Relaxed structures from a DFT study of an O vacancy in a stack of amorphous HfO2 between TaN(001) electrodes

They can include metastable forms and reference structures, such as a clean host or a free molecule. Learned potentials proposed many of the starting structures, and made any amorphous part.

A periodic cell (Hf57N65O114Ta65), relaxed in r2SCAN:
301
Lattice="11.2093 0 0 0 11.2093 0 0.0931 0.4669 27.5963" pbc="T T T"
Ta 7.065 1.624 0.043
N 10.944 4.561 0.028
Ta 4.693 3.119 0.139
Ta 8.586 4.06 0.053
Ta 6.28 5.67 0.106
N 8.389 6.316 0.084
Ta 10.486 6.927 0.075
N 5.79 8.055 0.107
Ta 8.207 8.536 0.147
Ta 1.004 9.319 0.08
Ta 9.778 10.897 0.143
N 0.731 0.256 0.178
Ta 2.986 0.704 0.159
N 9.29 2.004 0.197
Ta 0.333 2.388 0.22
Ta 1.919 4.77 0.161
Ta 3.592 7.555 0.194
N 3.285 9.749 0.245
Ta 5.405 10.414 0.189
N 7.574 10.672 0.161
Ta 1.578 7.179 1.99
Ta 2.315 2.875 2.141
Ta 4.092 5.539 2.071
N 7.633 8.379 2.143
N 9.646 0.177 2.231
Ta 5.008 1.155 2.185
Ta 6.678 3.705 2.163
N 8.805 4.351 2.153
N 10.729 6.658 2.225
Ta 5.615 7.937 2.212
Ta 0.538 0.052 2.337
N 2.721 0.753 2.285
Ta 9.171 2.205 2.309
N 0.188 2.285 2.328
N 4.494 3.335 2.323
N 6.322 5.895 2.328
Ta 8.546 6.466 2.267
Ta 10.273 8.819 2.321
N 1.234 9.232 2.315
N 5.568 10.181 2.284
Ta 7.776 10.485 2.32
N 7.15 1.496 2.413
Ta 10.96 4.511 2.415
N 1.923 5.052 2.367
N 3.531 7.655 2.47
Ta 3.352 9.836 2.456
N 4.113 5.323 4.28
Ta 8.152 8.49 4.251
Ta 2.874 0.531 4.43
N 4.977 1.161 4.406
Ta 0.183 2.565 4.416
N 6.761 3.768 4.351
Ta 8.968 4.143 4.376
Ta 10.512 6.678 4.433
N 1.511 7.171 4.385
Ta 5.307 10.187 4.429
Ta 9.769 10.887 4.362
N 0.677 0.394 4.524
N 9.299 1.877 4.504
N 2.388 2.83 4.484
N 5.872 8.064 4.505
Ta 1.115 9.413 4.529
Ta 2.031 5.054 4.554
Ta 6.164 5.869 4.572
N 8.344 6.285 4.565
Ta 3.714 7.441 4.644
N 7.554 10.626 4.564
Ta 7.13 1.59 4.662
Ta 4.63 3.288 4.652
N 11.097 4.66 4.707
N 10.258 8.792 4.703
N 3.255 9.566 4.692
N 8.026 8.391 6.315
N 2.944 0.83 6.581
N 0.142 2.322 6.598
Ta 6.724 3.594 6.647
N 8.795 4.257 6.606
Ta 4.049 5.556 6.629
N 9.744 11.037 6.646
Ta 0.799 0.184 6.74
Ta 5.085 1.264 6.679
Ta 9.186 2.077 6.683
N 1.905 4.863 6.66
N 6.293 5.756 6.706
N 10.641 6.689 6.655
Ta 1.635 7.042 6.674
N 1.014 9.163 6.653
N 5.386 10.226 6.678
N 7.234 1.266 6.794
N 4.41 3.408 6.768
N 3.695 7.788 6.79
Ta 5.932 8.015 6.775
Ta 3.115 9.9 6.834
Ta 2.252 2.785 6.927
Ta 10.947 4.515 6.963
Ta 8.419 6.412 6.974
Ta 10.048 8.827 6.98
Ta 7.608 10.345 7.021
Ta 2.79 0.724 8.824
N 9.288 1.941 8.848
Ta 4.712 3.2 8.831
N 6.798 3.8 8.844
Ta 1.959 5.155 8.808
N 4.137 5.46 8.825
N 1.606 7.224 8.839
Ta 0.993 9.273 8.826
N 4.956 1.002 8.879
Ta 7.021 1.682 8.877
Ta 0.242 2.515 8.85
Ta 9.018 4.095 8.923
Ta 6.281 6.01 8.874
Ta 10.547 6.818 8.921
Ta 3.965 7.636 8.883
Ta 5.468 10.003 8.899
Ta 9.825 11.024 8.851
N 0.661 0.321 8.963
N 3.205 9.734 9.012
N 2.481 2.946 9.134
N 11.118 4.711 9.245
Ta 8.001 8.46 9.22
N 7.597 10.688 9.17
N 8.445 6.254 9.265
N 10.092 8.914 9.356
N 5.963 8.019 9.732
O 6.838 1.429 10.88
O 2.005 5.168 10.916
O 1.123 9.269 10.868
O 3.037 0.765 10.959
O 0.314 2.541 10.982
O 9.155 4.115 10.978
O 6.369 5.723 11.018
O 3.682 7.696 10.986
O 5.067 10.166 11.025
O 9.734 11.216 11.024
O 4.636 3.098 11.076
O 10.459 6.821 11.083
Hf 7.779 10.802 11.32
Hf 2.433 2.991 11.362
Hf 8.378 5.926 11.508
Hf 3.016 9.755 11.459
Hf 11.146 4.672 11.64
Hf 10.47 8.978 11.584
Hf 5.016 1.03 11.788
Hf 5.746 7.638 11.783
Hf 10.844 1.317 12.544
Hf 2.788 6.386 12.461
Hf 5.363 4.202 12.831
O 4.726 6.15 12.82
O 0.054 10.543 12.812
O 6.436 11.194 12.828
O 7.527 7.306 12.862
O 3.19 4.261 13.026
O 2.472 8.342 12.966
O 1.795 1.863 13.056
O 7.338 4.278 13.124
O 9.662 5.45 13.117
O 3.397 10.727 13.245
O 8.942 1.682 13.256
O 0.988 5.729 13.292
O 8.658 9.991 13.286
O 10.826 3.317 13.443
O 4.981 2.208 13.488
O 10.599 8.16 13.519
O 5.327 8.588 13.641
Hf 1.561 3.758 14.102
Hf 8.927 3.692 14.163
Hf 7.622 0.475 14.337
Hf 7.305 8.423 14.523
Hf 10.806 6.474 14.623
Hf 3.536 8.85 14.604
Hf 10.495 9.943 14.605
Hf 2.37 0.65 14.703
O 0.172 0.92 14.65
O 5.327 4.329 15.028
O 3.053 6.926 15.05
O 1.675 9.904 15.116
O 7.027 2.072 15.34
O 2.817 2.686 15.36
O 6.596 10.148 15.358
O 4.225 0.437 15.58
O 9.382 5.307 15.591
Hf 4.871 2.41 15.686
O 0.797 4.975 15.743
O 9.045 8.7 15.718
O 9.101 11.329 15.654
O 6.713 7.067 15.781
O 0.58 7.581 16.047
O 9.435 2.775 16.064
Hf 6.003 5.463 16.544
Hf 10.868 1.26 16.553
O 10.937 10.322 16.644
Hf 2.19 6.174 16.725
O 3.623 9.291 16.709
O 1.699 0.901 16.918
Hf 5.459 10.576 17.022
Hf 1.319 9.214 17.1
O 4.143 5.694 17.207
O 5.752 1.407 17.299
O 7.063 3.877 17.292
Hf 10.146 4.5 17.312
Hf 7.803 1.839 17.374
O 0.357 3.027 17.446
Hf 9.065 9.787 17.491
O 7.399 10.919 17.752
O 4.114 3.061 17.918
O 9.591 0.712 18.08
O 2.238 7.608 18.079
Hf 2.099 2.444 18.231
O 5.64 8.869 18.276
O 8.819 5.593 18.465
O 11.259 5.911 18.477
O 2.264 4.698 18.593
O 10.789 8.729 18.55
O 9.214 3.132 18.651
O 6.189 5.797 18.744
O 8.22 8.304 18.667
O 4.345 11.046 18.731
Hf 3.706 8.943 18.904
O 1.904 9.999 18.948
Hf 4.238 5.056 19.242
Hf 4.957 1.627 19.312
O 6.931 2.278 19.325
Hf 7.509 4.292 19.363
Hf 9.73 7.164 19.418
O 0.785 1.593 19.613
O 4.212 7.11 19.622
Hf 6.448 7.712 19.741
Hf 9.984 1.581 19.924
O 3.112 2.194 20.108
Hf 1.273 5.658 20.151
O 10.39 10.806 20.38
Hf 0.772 9.628 20.511
O 5.443 3.943 20.614
O 8.371 0.727 20.794
O 8.008 6.668 20.788
O 1.665 7.656 20.883
O 0.748 3.931 20.985
O 3.188 5.353 21.047
O 4.2 9.225 20.971
O 7.069 9.282 21.018
O 5.534 0.856 21.101
O 8.41 3.568 21.081
O 10.621 6.017 21.051
O 10.222 8.535 21.131
Hf 1.574 1.971 21.535
O 5.616 6.873 21.535
Hf 8.858 10.172 21.687
Hf 7.156 1.905 21.845
O 10.649 2.054 21.842
O 1.674 10.969 21.776
Hf 3.558 7.413 21.858
Hf 10.105 4.195 22.042
Hf 5.579 10.262 22.139
Hf 4.58 4.259 22.548
Hf 7.232 6.896 22.716
O 2.888 3.084 22.804
Hf 10.447 7.329 22.788
O 7.161 11.29 22.919
O 9.162 5.774 23.167
O 8.695 8.458 23.207
O 9.832 11.063 23.223
O 5.819 2.606 23.274
O 6.481 5.067 23.348
O 2.642 8.677 23.327
O 8.676 2.71 23.437
O 3.891 6.023 23.389
O 5.919 8.561 23.445
O 4.221 11.142 23.425
O 0.788 6.387 23.643
O 1.201 1.353 23.67
O 11.178 3.78 23.659
Hf 2.315 10.713 23.821
O 11.203 8.896 23.913
Hf 10.374 1.696 24.076
Hf 7.39 3.792 24.735
Hf 2.256 2.936 24.821
Hf 5.234 1.23 24.899
O 4.232 3.761 24.923
Hf 9.562 9.766 24.867
Hf 1.512 7.884 25.029
Hf 11.06 5.061 25.27
O 3.075 1.18 25.377
Hf 4.22 5.775 25.412
O 7.104 1.925 25.508
Hf 5.858 8.624 25.459
O 9.849 0.49 25.639
O 9.097 4.486 25.597
O 1.99 5.13 25.58
O 6.123 6.567 25.558
O 3.715 7.825 25.616
O 1.657 9.888 25.576
O 10.755 7.021 25.663
O 7.841 9.02 25.686
O 5.504 10.596 25.687
O 0.365 2.845 25.755
N 6.65 4.177 26.734
N 10.314 9.4 26.806
N 5.035 1.643 26.939
N 1.602 7.52 27.344
N 2.625 3.222 27.44
N 4.168 5.748 27.502
